Relaxed structures from a DFT study of Si on Al's site next to a vacancy of O in Al2O3 (R-3c)

They can include metastable forms and reference structures, such as a clean host or a free molecule. Learned potentials proposed many of the starting structures, and made any amorphous part.

A periodic cell (Al75O113Si, charge +1), relaxed in HSE06:
189
Lattice="4.7529 10.9763 -4.3267 7.1293 -9.6043 -4.3267 -11.8822 -1.372 -4.3267" pbc="T T T"
O -0.728 -1.483 -11.898
O 1.648 0.112 -11.899
O -0.921 1.373 -11.897
Al -0.001 0.001 -11.06
Al -0.001 -2.745 -10.577
Al -2.38 1.371 -10.577
Al 2.377 1.372 -10.577
O -1.651 -5.377 -9.741
O -3.835 -4.119 -9.741
O 0.924 -4.115 -9.736
O -1.65 -2.855 -9.738
O 3.108 -2.856 -9.734
O -4.027 -1.259 -9.735
O 0.73 -1.257 -9.732
O 5.482 -1.264 -9.734
O -1.452 0.009 -9.723
O 3.296 0.001 -9.731
O -4.03 1.26 -9.735
O 0.728 1.264 -9.726
O 5.479 1.261 -9.736
O -1.65 2.851 -9.726
O 3.096 2.856 -9.724
O -3.832 4.115 -9.734
O 0.92 4.118 -9.729
O -1.641 5.364 -9.719
Al -4.755 -5.488 -8.894
Al 0 -5.485 -8.894
Al -2.378 -1.373 -8.896
Al 2.381 -1.375 -8.897
Al 7.131 -1.377 -8.895
Al -4.756 2.744 -8.895
Al -0.002 2.75 -8.908
Al 4.756 2.748 -8.898
Al -2.378 6.855 -8.893
Al -4.755 -8.232 -8.411
Al -2.378 -4.115 -8.416
Al 2.376 -4.113 -8.413
Al -4.753 0 -8.413
Al 0.005 -0.007 -8.417
Al 4.759 -0.001 -8.418
Al 9.504 -0.002 -8.411
Al -2.377 4.106 -8.407
Al 2.381 4.132 -8.421
Al -4.752 8.232 -8.414
O -0.922 -9.604 -7.57
O -3.106 -8.344 -7.57
O -5.482 -6.749 -7.57
O -0.728 -6.748 -7.571
O -3.299 -5.488 -7.574
O 1.457 -5.485 -7.572
O -5.484 -4.227 -7.57
O -0.729 -4.227 -7.574
O 4.026 -4.224 -7.571
O -3.104 -2.631 -7.573
O 1.646 -2.621 -7.572
O 6.392 -2.627 -7.569
O -5.672 -1.374 -7.571
O -0.923 -1.366 -7.571
O 3.822 -1.357 -7.563
O 8.581 -1.379 -7.577
O -3.103 -0.109 -7.572
O 6.402 -0.111 -7.572
O -5.474 1.485 -7.566
O 4.031 1.486 -7.573
O 8.779 1.483 -7.57
O -3.294 2.741 -7.568
O 1.433 2.741 -7.552
O 6.207 2.746 -7.572
O -5.481 4.003 -7.572
O 4.018 4 -7.565
O 8.778 4.005 -7.571
O -7.861 5.596 -7.574
O -3.099 5.593 -7.568
O 1.643 5.591 -7.568
O -0.919 6.848 -7.57
O -5.675 6.861 -7.575
O -3.103 8.118 -7.573
O 1.635 -0.088 -7.55
O -0.71 1.5 -7.537
O -0.708 3.946 -7.531
Al 2.405 1.382 -6.752
Al -7.132 -6.86 -6.729
Al -2.376 -6.858 -6.735
Al 2.379 -6.858 -6.733
Al -4.751 -2.746 -6.73
Al -0.006 -2.742 -6.734
Al 4.742 -2.737 -6.726
Al 9.502 -2.748 -6.735
Al -7.115 1.382 -6.717
Al -2.391 1.367 -6.733
Al 7.13 1.372 -6.733
Al -4.753 5.49 -6.733
Al -0.006 5.469 -6.733
Al 4.751 5.489 -6.731
Al -2.376 9.603 -6.733
Al -4.753 -5.486 -6.251
Al 0.001 -5.483 -6.251
Al -2.38 -1.375 -6.253
Al 4.759 2.747 -6.253
Al -2.374 6.859 -6.251
Al 2.375 -9.606 -6.247
Al 4.753 -5.482 -6.246
Al -7.12 -1.374 -6.24
Al 2.362 -1.367 -6.249
Al 7.127 -1.369 -6.25
Si 0.048 2.64 -6.209
Al -9.503 2.743 -6.244
Al -4.752 2.752 -6.249
Al 2.374 6.854 -6.25
Al 7.127 6.86 -6.249
O -1.576 2.652 -5.451
O 0.703 4.13 -5.451
O 3.105 -8.118 -5.412
O 0.92 -6.856 -5.408
O 5.673 -6.86 -5.413
O -1.65 -5.597 -5.408
O 3.104 -5.598 -5.412
O 7.857 -5.602 -5.414
O -8.778 -4.004 -5.41
O -4.025 -4.004 -5.408
O 0.726 -3.991 -5.411
O 5.478 -4 -5.408
O -6.208 -2.749 -5.406
O -1.456 -2.738 -5.406
O 3.291 -2.734 -5.407
O -8.781 -1.479 -5.418
O -4.024 -1.481 -5.408
O 0.718 -1.455 -5.41
O 5.472 -1.477 -5.41
O -6.396 0.114 -5.403
O -1.653 0.123 -5.411
O 3.049 0.146 -5.397
O -8.585 1.37 -5.41
O -3.811 1.387 -5.402
O 5.664 1.372 -5.407
O -6.399 2.635 -5.407
O 3.073 2.612 -5.406
O -4.015 4.227 -5.41
O 5.473 4.224 -5.405
O -1.448 5.483 -5.407
O 3.285 5.475 -5.41
O 0.726 6.711 -5.401
O 5.475 6.745 -5.41
O 3.102 8.341 -5.409
O 0.92 9.598 -5.408
Al 4.751 -8.231 -4.566
Al -2.378 -4.111 -4.568
Al 2.374 -4.112 -4.568
Al -9.507 0.001 -4.565
Al -4.751 -0.001 -4.563
Al -0.021 0.014 -4.562
Al 4.759 -0.002 -4.563
Al -2.372 4.124 -4.566
Al 2.368 4.107 -4.566
Al 4.752 8.231 -4.569
Al 2.377 -6.857 -4.087
Al -4.755 -2.748 -4.084
Al -0.005 -2.74 -4.085
Al 4.75 -2.743 -4.084
Al -7.127 1.372 -4.08
Al -2.385 1.359 -4.074
Al -0.022 5.501 -4.07
Al 4.749 5.486 -4.086
Al 2.439 1.382 -4.033
O 4.019 -1.249 -3.253
O 1.448 0.032 -3.278
O -0.728 1.269 -3.261
O 1.64 2.839 -3.262
O -3.092 2.857 -3.262
O 1.636 5.359 -3.262
O 1.646 -5.373 -3.247
O -0.925 -4.117 -3.246
O 3.83 -4.113 -3.242
O -3.108 -2.862 -3.24
O 1.645 -2.847 -3.248
O -5.48 -1.263 -3.244
O -0.729 -1.25 -3.245
O -3.298 -0.005 -3.243
O -5.475 1.262 -3.246
O 4.051 1.265 -3.234
O -0.92 4.117 -3.249
O 3.825 4.106 -3.248
Al -2.379 -1.379 -2.399
Al 2.375 -1.37 -2.407
Al -0.003 2.746 -2.4
Al -0.009 0.002 -1.916
O 0.922 -1.367 -1.092
O -1.652 -0.11 -1.083
O 0.726 1.484 -1.087

A periodic cell (Al75O113Si, charge -1), relaxed in HSE06:
189
Lattice="4.7529 10.9763 -4.3267 7.1293 -9.6043 -4.3267 -11.8822 -1.372 -4.3267" pbc="T T T"
O -0.72 -1.484 -11.896
O 1.638 0.109 -11.902
O -0.925 1.381 -11.899
Al -0.007 0.004 -11.056
Al 0.013 -2.743 -10.578
Al -2.387 1.371 -10.576
Al 2.371 1.363 -10.58
O 3.119 -2.812 -9.762
O -1.656 -5.378 -9.744
O -3.818 -4.112 -9.732
O 0.941 -4.12 -9.743
O -1.635 -2.86 -9.729
O -4.02 -1.267 -9.719
O 0.73 -1.255 -9.738
O 5.49 -1.265 -9.731
O -1.453 -0.001 -9.723
O 3.298 0.004 -9.74
O 5.466 1.247 -9.717
O -4.024 1.254 -9.715
O 0.719 1.256 -9.735
O 3.064 2.832 -9.709
O -1.653 2.853 -9.74
O -3.832 4.118 -9.735
O 0.901 4.112 -9.732
O -1.654 5.374 -9.749
Al -4.742 -5.483 -8.889
Al -0.033 -5.468 -8.912
Al -2.371 -1.377 -8.886
Al 2.376 -1.33 -8.895
Al 7.151 -1.347 -8.908
Al -4.75 2.742 -8.895
Al -0.01 2.736 -8.892
Al -2.378 6.861 -8.91
Al 4.692 2.674 -8.816
Al 2.5 -4 -8.451
Al -4.761 -8.229 -8.418
Al -2.362 -4.122 -8.409
Al -4.756 -0.004 -8.398
Al -0.008 -0.006 -8.407
Al 4.771 -0.008 -8.419
Al 9.509 0.019 -8.414
Al -2.378 4.116 -8.423
Al 2.364 4.106 -8.394
Al -4.75 8.237 -8.416
O 4.223 -4.108 -7.653
O -0.941 -9.613 -7.573
O -3.119 -8.348 -7.572
O -0.765 -6.774 -7.569
O -5.482 -6.747 -7.576
O -3.296 -5.488 -7.57
O -0.666 -4.273 -7.602
O -5.477 -4.226 -7.574
O -3.092 -2.647 -7.566
O 1.665 -2.577 -7.584
O 6.453 -2.607 -7.568
O -5.674 -1.382 -7.569
O -0.914 -1.393 -7.568
O 8.61 -1.36 -7.569
O 3.841 -1.347 -7.569
O -3.104 -0.124 -7.566
O 1.64 -0.092 -7.569
O 6.414 -0.112 -7.563
O -5.484 1.488 -7.557
O -0.738 1.479 -7.566
O -3.292 2.731 -7.591
O 1.435 2.736 -7.559
O -5.48 4.004 -7.584
O -0.734 4.001 -7.573
O 8.76 4.024 -7.582
O -7.849 5.6 -7.569
O -3.097 5.619 -7.602
O 1.645 5.601 -7.571
O -5.667 6.861 -7.579
O -0.914 6.854 -7.588
O -3.097 8.13 -7.583
O 4.008 1.45 -7.545
O 8.8 1.47 -7.519
O 6.186 2.704 -7.491
O 3.943 3.97 -7.464
Si 2.261 -5.928 -7.148
Al -4.742 5.484 -6.756
Al -7.142 -6.868 -6.745
Al -2.4 -6.872 -6.717
Al 0.023 -2.796 -6.737
Al -4.749 -2.745 -6.725
Al 4.802 -2.688 -6.731
Al 9.513 -2.739 -6.734
Al -7.132 1.357 -6.714
Al -2.384 1.362 -6.722
Al 2.364 1.372 -6.713
Al 7.136 1.368 -6.714
Al 0.006 5.491 -6.738
Al 4.761 5.462 -6.745
Al -2.348 9.619 -6.737
Al -4.762 -5.49 -6.251
Al 4.793 -5.445 -6.289
Al -7.132 -1.379 -6.252
Al 2.372 -1.368 -6.25
Al 7.156 -1.364 -6.254
Al -9.507 2.738 -6.253
Al -4.739 2.756 -6.257
Al 7.123 6.848 -6.261
Al -2.358 6.88 -6.276
Al 2.389 6.866 -6.25
Al 2.365 -9.444 -6.25
Al 0.029 -5.694 -6.158
Al -2.369 -1.381 -6.243
Al -0.007 2.743 -6.246
Al 4.755 2.735 -6.212
O 3.058 -5.498 -5.559
O -3.941 4.258 -5.529
O 5.66 -6.84 -5.425
O -1.67 -5.625 -5.399
O 7.859 -5.597 -5.407
O -8.783 -4.006 -5.424
O -4.024 -4.011 -5.411
O 0.735 -4.037 -5.439
O 5.502 -3.991 -5.404
O -6.211 -2.755 -5.426
O -1.45 -2.767 -5.417
O 3.307 -2.731 -5.415
O -8.786 -1.485 -5.413
O -4.023 -1.487 -5.409
O 0.722 -1.493 -5.403
O 5.496 -1.475 -5.408
O -6.417 0.106 -5.443
O -1.658 0.11 -5.412
O 3.092 0.105 -5.396
O -8.578 1.38 -5.408
O -3.835 1.378 -5.41
O 0.907 1.37 -5.398
O 5.67 1.36 -5.373
O -1.653 2.636 -5.398
O 3.096 2.614 -5.378
O -6.367 2.675 -5.358
O 0.735 4.228 -5.411
O 5.481 4.229 -5.392
O -1.417 5.507 -5.446
O 3.297 5.497 -5.39
O 5.48 6.749 -5.414
O 0.745 6.759 -5.411
O 3.109 8.348 -5.41
O 0.923 9.63 -5.412
O 3.121 -8.16 -5.285
O 0.757 -6.907 -5.108
Al 4.736 -8.218 -4.556
Al -2.374 -4.131 -4.57
Al 2.362 -4.095 -4.565
Al -9.501 0.007 -4.566
Al -0.026 -0.001 -4.563
Al 4.746 -0.004 -4.558
Al 2.38 4.115 -4.566
Al -2.349 4.16 -4.614
Al 4.752 8.232 -4.571
Al -4.787 -0.007 -4.541
Al 2.314 -6.939 -4.172
Al -4.745 -2.749 -4.087
Al -0.013 -2.745 -4.094
Al 4.756 -2.746 -4.093
Al -2.438 1.405 -4.072
Al 2.368 1.367 -4.078
Al 0.014 5.506 -4.092
Al 4.753 5.487 -4.093
Al -7.103 1.37 -4.043
O -0.914 -4.132 -3.252
O 3.831 -4.119 -3.268
O -3.092 -2.859 -3.25
O 1.64 -2.852 -3.255
O -5.479 -1.314 -3.256
O -5.52 1.139 -3.288
O -3.214 2.98 -3.286
O -0.896 4.102 -3.262
O 1.67 -5.374 -3.248
O -0.743 -1.26 -3.245
O 4.019 -1.265 -3.25
O -3.293 0.021 -3.238
O 1.436 0.003 -3.24
O -0.763 1.273 -3.242
O 4.014 1.251 -3.242
O 1.648 2.854 -3.238
O 3.84 4.113 -3.232
O 1.655 5.376 -3.244
Al -2.408 -1.355 -2.395
Al 2.367 -1.373 -2.405
Al 0 2.738 -2.405
Al -0.015 -0.002 -1.92
O 0.918 -1.373 -1.086
O -1.641 -0.105 -1.066
O 0.722 1.487 -1.085

A periodic cell (Al75O113Si, charge -2, net moment 1 μB), relaxed in HSE06:
189
Lattice="4.7529 10.9763 -4.3267 7.1293 -9.6043 -4.3267 -11.8822 -1.372 -4.3267" pbc="T T T"
O -0.72 -1.485 -11.898
O 1.636 0.101 -11.901
O -0.928 1.376 -11.897
Al -0.01 0.001 -11.057
Al 0.012 -2.75 -10.571
Al -2.391 1.371 -10.582
Al 2.37 1.358 -10.581
O 3.12 -2.815 -9.76
O -1.66 5.375 -9.753
O -1.654 -5.367 -9.733
O -3.831 -4.114 -9.733
O 0.935 -4.12 -9.735
O -1.648 -2.849 -9.74
O -4.025 -1.263 -9.721
O 0.727 -1.258 -9.737
O 5.488 -1.271 -9.728
O -1.456 -0.001 -9.728
O 3.295 -0.002 -9.738
O 5.463 1.239 -9.713
O -4.027 1.257 -9.717
O 0.719 1.252 -9.741
O 3.056 2.831 -9.706
O -1.657 2.852 -9.746
O -3.836 4.118 -9.736
O 0.892 4.109 -9.737
Al -4.762 -5.493 -8.9
Al -2.375 -1.371 -8.886
Al 2.375 -1.341 -8.891
Al 7.149 -1.345 -8.907
Al -4.748 2.743 -8.877
Al -0.014 2.731 -8.9
Al -2.38 6.859 -8.907
Al -0.033 -5.452 -8.835
Al 4.692 2.677 -8.825
Al -4.766 -8.234 -8.424
Al -2.394 -4.115 -8.411
Al 2.511 -4.024 -8.448
Al -4.757 0.003 -8.397
Al -0.006 -0.008 -8.41
Al 4.768 -0.012 -8.42
Al 9.509 0.019 -8.414
Al -2.378 4.116 -8.423
Al 2.361 4.11 -8.395
Al -4.749 8.234 -8.413
O 4.214 -4.128 -7.651
O -0.952 -9.62 -7.572
O -3.134 -8.36 -7.568
O -0.827 -6.785 -7.575
O -5.491 -6.75 -7.576
O -3.321 -5.486 -7.568
O -5.49 -4.227 -7.578
O -0.754 -4.22 -7.588
O -3.114 -2.633 -7.573
O 1.66 -2.571 -7.582
O 6.452 -2.6 -7.57
O -5.676 -1.381 -7.575
O -0.921 -1.384 -7.569
O 3.844 -1.355 -7.567
O 8.608 -1.359 -7.568
O -3.103 -0.114 -7.565
O 1.645 -0.089 -7.574
O 6.412 -0.108 -7.563
O -5.482 1.49 -7.55
O -0.728 1.474 -7.586
O -3.291 2.732 -7.595
O 1.443 2.734 -7.566
O -5.48 4.004 -7.575
O -0.724 4.004 -7.592
O 8.756 4.024 -7.591
O -7.846 5.603 -7.568
O -3.096 5.62 -7.607
O 1.64 5.603 -7.571
O -0.915 6.848 -7.589
O -5.665 6.858 -7.575
O -3.098 8.126 -7.581
O 4.01 1.452 -7.549
O 8.799 1.468 -7.519
O 6.184 2.712 -7.503
O 3.943 3.975 -7.467
Si 2.052 -5.877 -7.18
Al -7.15 -6.872 -6.749
Al -2.426 -6.878 -6.721
Al 0.011 -2.787 -6.733
Al -4.759 -2.744 -6.728
Al 4.801 -2.714 -6.733
Al 9.519 -2.736 -6.728
Al -7.127 1.361 -6.704
Al -2.372 1.377 -6.719
Al 2.372 1.369 -6.714
Al 7.133 1.376 -6.718
Al -4.737 5.479 -6.747
Al 0.005 5.486 -6.736
Al 4.759 5.466 -6.74
Al -2.345 9.617 -6.74
Al 2.366 -9.447 -6.252
Al -4.771 -5.489 -6.259
Al 4.751 -5.498 -6.323
Al -7.133 -1.376 -6.255
Al 2.371 -1.371 -6.253
Al 7.149 -1.362 -6.257
Al 0.016 2.744 -6.262
Al 7.12 6.848 -6.266
Al -2.355 6.868 -6.269
Al -2.378 -1.37 -6.242
Al -9.495 2.747 -6.243
Al 4.76 2.741 -6.218
Al -4.739 2.763 -6.21
Al 2.39 6.865 -6.248
Al -0.023 -5.639 -6.146
O 2.998 -5.517 -5.574
O -1.609 2.628 -5.457
O -3.914 4.265 -5.54
O 5.681 -6.842 -5.408
O -1.698 -5.616 -5.388
O 7.873 -5.598 -5.397
O -8.782 -4.008 -5.422
O -4.033 -4.009 -5.412
O 0.684 -3.98 -5.376
O 5.479 -4.011 -5.41
O -6.217 -2.758 -5.43
O -1.474 -2.745 -5.405
O 3.297 -2.735 -5.414
O -8.783 -1.489 -5.41
O -4.032 -1.485 -5.411
O 0.721 -1.474 -5.406
O 5.491 -1.482 -5.411
O -6.416 0.101 -5.45
O -1.648 0.111 -5.41
O 3.101 0.103 -5.402
O -8.583 1.371 -5.41
O -3.824 1.38 -5.403
O 0.925 1.37 -5.405
O 5.67 1.363 -5.377
O 3.106 2.615 -5.381
O -6.391 2.674 -5.351
O 0.757 4.231 -5.427
O 5.484 4.23 -5.389
O -1.409 5.499 -5.445
O 3.303 5.497 -5.388
O 5.481 6.75 -5.409
O 0.748 6.764 -5.408
O 3.109 8.348 -5.406
O 0.925 9.628 -5.409
O 3.122 -8.173 -5.283
O 0.741 -6.9 -5.132
Al 4.737 -8.216 -4.562
Al -2.385 -4.117 -4.563
Al 2.342 -4.1 -4.576
Al -9.503 0.004 -4.565
Al -0.011 0.003 -4.565
Al 4.75 -0.007 -4.561
Al -2.315 4.113 -4.598
Al 2.387 4.114 -4.561
Al 4.753 8.234 -4.566
Al -4.787 -0.004 -4.536
Al 2.311 -6.924 -4.213
Al -4.749 -2.753 -4.089
Al 4.744 -2.756 -4.1
Al -0.016 -2.739 -4.086
Al -2.395 1.398 -4.062
Al 2.376 1.368 -4.078
Al 0.033 5.516 -4.092
Al 4.758 5.487 -4.085
Al -7.115 1.38 -4.034
O 3.822 -4.124 -3.27
O -5.479 -1.342 -3.252
O 4.021 -1.268 -3.251
O -5.558 1.073 -3.278
O -2.904 2.923 -3.301
O -0.812 4.15 -3.255
O 1.659 -5.373 -3.25
O -0.925 -4.127 -3.238
O -3.098 -2.86 -3.246
O 1.641 -2.847 -3.242
O -0.738 -1.261 -3.238
O -3.289 0.012 -3.24
O 1.458 -0.005 -3.241
O -0.708 1.253 -3.248
O 4.019 1.251 -3.244
O 1.663 2.856 -3.239
O 3.846 4.113 -3.23
O 1.677 5.387 -3.246
Al -2.407 -1.354 -2.395
Al 2.373 -1.376 -2.402
Al 0.005 2.752 -2.413
Al -0.006 0.002 -1.924
O 0.92 -1.372 -1.082
O -1.637 -0.105 -1.067
O 0.731 1.484 -1.084

A periodic cell (Al75O113Si, charge +1), relaxed in DD-r2SCAN (32.2% exact exchange):
189
Lattice="4.7188 10.8976 -4.2966 7.0782 -9.5354 -4.2966 -11.797 -1.3622 -4.2966" pbc="T T T"
O -0.723 -1.472 -11.815
O 1.636 0.111 -11.816
O -0.914 1.363 -11.814
Al 0 0 -10.982
Al -0.001 -2.725 -10.504
Al -2.363 1.361 -10.504
Al 2.36 1.362 -10.503
O -1.638 -5.339 -9.673
O -3.808 -4.09 -9.673
O 0.917 -4.086 -9.668
O -1.638 -2.834 -9.669
O 3.086 -2.835 -9.666
O -3.998 -1.251 -9.667
O 5.443 -1.256 -9.666
O 0.725 -1.249 -9.664
O -1.443 0.009 -9.654
O 3.272 0.001 -9.663
O -4 1.251 -9.667
O 0.723 1.255 -9.657
O 5.44 1.252 -9.667
O -1.637 2.829 -9.658
O 3.074 2.834 -9.654
O -3.805 4.085 -9.665
O 0.913 4.088 -9.66
O -1.629 5.327 -9.652
Al -4.721 -5.449 -8.831
Al 0 -5.446 -8.831
Al -2.36 -1.364 -8.833
Al 2.364 -1.365 -8.834
Al 7.08 -1.368 -8.832
Al -4.721 2.724 -8.832
Al -0.003 2.73 -8.844
Al 4.722 2.727 -8.835
Al -2.361 6.805 -8.83
Al -4.721 -8.173 -8.353
Al -2.361 -4.086 -8.358
Al 2.359 -4.084 -8.355
Al -4.719 0 -8.355
Al 0.005 -0.006 -8.359
Al 4.725 -0.002 -8.36
Al 9.436 -0.002 -8.353
Al 2.363 4.101 -8.362
Al -4.717 8.173 -8.357
Al -2.359 4.077 -8.349
O -0.914 -9.535 -7.517
O -3.084 -8.283 -7.517
O -5.443 -6.702 -7.517
O -0.723 -6.701 -7.518
O -3.275 -5.449 -7.52
O 1.448 -5.446 -7.519
O -5.445 -4.197 -7.517
O -0.724 -4.196 -7.521
O 3.997 -4.194 -7.519
O -3.082 -2.613 -7.52
O 1.634 -2.604 -7.519
O 6.346 -2.609 -7.516
O -5.63 -1.364 -7.518
O -0.915 -1.356 -7.517
O 8.52 -1.369 -7.524
O 3.796 -1.348 -7.51
O -3.081 -0.108 -7.519
O 1.625 -0.088 -7.498
O 6.356 -0.11 -7.519
O -5.435 1.473 -7.513
O -0.703 1.49 -7.481
O 4.002 1.474 -7.519
O 8.716 1.471 -7.517
O -3.269 2.721 -7.515
O 1.421 2.721 -7.495
O 6.164 2.726 -7.519
O -0.704 3.92 -7.48
O -5.442 3.975 -7.519
O 3.988 3.971 -7.512
O 8.715 3.977 -7.518
O 1.63 5.549 -7.514
O -7.805 5.555 -7.521
O -3.077 5.552 -7.515
O -5.633 6.812 -7.522
O -0.912 6.798 -7.517
O -3.081 8.061 -7.52
Al -7.081 -6.81 -6.681
Al -2.359 -6.809 -6.687
Al 2.362 -6.809 -6.685
Al -4.717 -2.726 -6.682
Al -0.006 -2.723 -6.686
Al 4.709 -2.718 -6.678
Al 9.435 -2.729 -6.687
Al -7.064 1.371 -6.669
Al -2.373 1.357 -6.685
Al 2.388 1.37 -6.703
Al 7.079 1.362 -6.685
Al -4.718 5.45 -6.685
Al -0.006 5.43 -6.686
Al 4.717 5.45 -6.683
Al -2.359 9.534 -6.685
Al 2.358 -9.537 -6.204
Al -4.719 -5.447 -6.208
Al 0.001 -5.444 -6.207
Al 4.719 -5.444 -6.204
Al -7.069 -1.364 -6.198
Al -2.363 -1.365 -6.21
Al 2.346 -1.358 -6.206
Al 7.076 -1.36 -6.207
Si 0.05 2.62 -6.165
Al -9.434 2.723 -6.201
Al -4.717 2.732 -6.206
Al 4.725 2.727 -6.209
Al -2.357 6.809 -6.208
Al 2.357 6.804 -6.207
Al 7.076 6.811 -6.206
O 3.083 -8.061 -5.374
O 0.913 -6.807 -5.37
O 5.632 -6.811 -5.375
O -1.637 -5.557 -5.369
O 3.083 -5.557 -5.375
O 7.801 -5.561 -5.375
O -8.715 -3.976 -5.372
O -3.995 -3.976 -5.37
O 0.721 -3.964 -5.373
O 5.439 -3.973 -5.37
O -6.164 -2.729 -5.369
O -1.446 -2.719 -5.368
O 3.267 -2.715 -5.369
O -8.718 -1.468 -5.38
O -3.995 -1.47 -5.37
O 5.433 -1.466 -5.372
O 0.713 -1.444 -5.373
O -6.349 0.113 -5.365
O -1.641 0.121 -5.372
O 3.028 0.144 -5.359
O -8.524 1.36 -5.372
O -3.783 1.377 -5.364
O 5.623 1.362 -5.369
O -6.353 2.616 -5.369
O -1.56 2.632 -5.413
O 3.052 2.594 -5.368
O 0.698 4.097 -5.413
O -3.985 4.195 -5.372
O 5.435 4.193 -5.367
O -1.438 5.442 -5.37
O 3.261 5.436 -5.372
O 0.722 6.663 -5.363
O 5.436 6.698 -5.372
O 3.08 8.28 -5.371
O 0.913 9.529 -5.37
Al 4.717 -8.172 -4.533
Al -2.361 -4.082 -4.535
Al 2.357 -4.083 -4.535
Al -9.438 0.001 -4.532
Al -4.717 -0.001 -4.531
Al -0.02 0.013 -4.529
Al 4.725 -0.003 -4.531
Al -2.354 4.094 -4.533
Al 2.352 4.078 -4.533
Al 4.718 8.172 -4.537
Al 2.36 -6.808 -4.059
Al -4.721 -2.729 -4.056
Al -0.004 -2.721 -4.057
Al 4.717 -2.724 -4.056
Al -7.076 1.362 -4.052
Al 4.715 5.446 -4.058
Al -2.367 1.348 -4.046
Al 2.421 1.373 -4.007
Al -0.022 5.46 -4.042
O 1.438 0.032 -3.256
O 1.634 -5.336 -3.224
O -0.918 -4.088 -3.223
O 3.803 -4.084 -3.22
O -3.086 -2.842 -3.217
O 1.633 -2.827 -3.225
O -5.441 -1.254 -3.221
O -0.724 -1.243 -3.222
O 3.99 -1.242 -3.23
O -3.273 -0.006 -3.22
O -5.436 1.253 -3.223
O -0.723 1.26 -3.238
O 4.022 1.256 -3.211
O -3.07 2.835 -3.24
O 1.629 2.818 -3.238
O -0.912 4.086 -3.226
O 3.799 4.077 -3.225
O 1.624 5.321 -3.24
Al -2.362 -1.37 -2.381
Al 2.357 -1.36 -2.39
Al -0.002 2.726 -2.382
Al -0.009 0.002 -1.903
O 0.914 -1.357 -1.085
O -1.64 -0.109 -1.075
O 0.722 1.472 -1.079
